Relaxed structures: Ca2SnPBr3

In Ca2SnPBr3, every Br atom was replaced by Cl or I. Each began in the structure of Ca2SnPBr3, and the atoms and the lattice relaxed within its symmetry.

Ca2SnPBr3 (P4/mmm), unstable to distortion according to a learned potential, relaxed in rev-vdW-DF2 (VASP):
{"group": "P4/mmm", "cell": {"a": 5.906, "c": 5.84}, "sites": [["Br", "1a", 0, 0, 0], ["Br", "2e", 0, 0.5, 0.5], ["Ca", "2f", 0, 0.5, 0], ["P", "1c", 0.5, 0.5, 0], ["Sn", "1d", 0.5, 0.5, 0.5]]}

Ca2SnPBr3 (P4/mmm), unstable to distortion according to a learned potential, relaxed in MS2 (VASP):
{"group": "P4/mmm", "cell": {"a": 5.928, "c": 5.868}, "sites": [["Br", "1a", 0, 0, 0], ["Br", "2e", 0, 0.5, 0.5], ["Ca", "2f", 0, 0.5, 0], ["P", "1c", 0.5, 0.5, 0], ["Sn", "1d", 0.5, 0.5, 0.5]]}

Ca2SnPCl3 (P4/mmm), relaxed in r2SCAN (VASP):
{"group": "P4/mmm", "cell": {"a": 5.771, "c": 5.679}, "sites": [["Ca", "2f", 0, 0.5, 0], ["Cl", "1a", 0, 0, 0], ["Cl", "2e", 0, 0.5, 0.5], ["P", "1c", 0.5, 0.5, 0], ["Sn", "1d", 0.5, 0.5, 0.5]]}

Ca2SnPCl3 (P4/mmm), relaxed in PBEsol (Quantum ESPRESSO):
{"group": "P4/mmm", "cell": {"a": 5.705, "c": 5.609}, "sites": [["Ca", "2f", 0, 0.5, 0], ["Cl", "1a", 0, 0, 0], ["Cl", "2e", 0, 0.5, 0.5], ["P", "1c", 0.5, 0.5, 0], ["Sn", "1d", 0.5, 0.5, 0.5]]}

Ca2SnPCl3 (P4/mmm), relaxed in rev-vdW-DF2 (VASP):
{"group": "P4/mmm", "cell": {"a": 5.735, "c": 5.654}, "sites": [["Ca", "2f", 0, 0.5, 0], ["Cl", "1a", 0, 0, 0], ["Cl", "2e", 0, 0.5, 0.5], ["P", "1c", 0.5, 0.5, 0], ["Sn", "1d", 0.5, 0.5, 0.5]]}

Ca2SnPI3 (P4/mmm), unstable to distortion according to a learned potential, relaxed in PBEsol (Quantum ESPRESSO):
{"group": "P4/mmm", "cell": {"a": 6.131, "c": 6.092}, "sites": [["Ca", "2f", 0, 0.5, 0], ["I", "1a", 0, 0, 0], ["I", "2e", 0, 0.5, 0.5], ["P", "1c", 0.5, 0.5, 0], ["Sn", "1d", 0.5, 0.5, 0.5]]}

Ca2SnPI3 (P4/mmm), unstable to distortion according to a learned potential, relaxed in rev-vdW-DF2 (VASP):
{"group": "P4/mmm", "cell": {"a": 6.182, "c": 6.14}, "sites": [["Ca", "2f", 0, 0.5, 0], ["I", "1a", 0, 0, 0], ["I", "2e", 0, 0.5, 0.5], ["P", "1c", 0.5, 0.5, 0], ["Sn", "1d", 0.5, 0.5, 0.5]]}

Ca2SnPI3 (P4/mmm), unstable to distortion according to a learned potential, relaxed in MS2 (VASP):
{"group": "P4/mmm", "cell": {"a": 6.19, "c": 6.178}, "sites": [["Ca", "2f", 0, 0.5, 0], ["I", "1a", 0, 0, 0], ["I", "2e", 0, 0.5, 0.5], ["P", "1c", 0.5, 0.5, 0], ["Sn", "1d", 0.5, 0.5, 0.5]]}

Ca2SnPCl3 (P4/mmm), held on the lattice of Ca2SnPBr3, relaxed in r2SCAN (VASP):
{"group": "P4/mmm", "cell": {"a": 5.941, "c": 5.866}, "sites": [["Ca", "2f", 0, 0.5, 0], ["Cl", "1a", 0, 0, 0], ["Cl", "2e", 0, 0.5, 0.5], ["P", "1c", 0.5, 0.5, 0], ["Sn", "1d", 0.5, 0.5, 0.5]]}

Ca2SnPCl3 (P4/mmm), held on the lattice of Ca2SnPBr3, relaxed in PBEsol (Quantum ESPRESSO):
{"group": "P4/mmm", "cell": {"a": 5.866, "c": 5.796}, "sites": [["Ca", "2f", 0, 0.5, 0], ["Cl", "1a", 0, 0, 0], ["Cl", "2e", 0, 0.5, 0.5], ["P", "1c", 0.5, 0.5, 0], ["Sn", "1d", 0.5, 0.5, 0.5]]}

Ca2SnPCl3 (P4/mmm), held on the lattice of Ca2SnPBr3, relaxed in rev-vdW-DF2 (VASP):
{"group": "P4/mmm", "cell": {"a": 5.905, "c": 5.84}, "sites": [["Ca", "2f", 0, 0.5, 0], ["Cl", "1a", 0, 0, 0], ["Cl", "2e", 0, 0.5, 0.5], ["P", "1c", 0.5, 0.5, 0], ["Sn", "1d", 0.5, 0.5, 0.5]]}
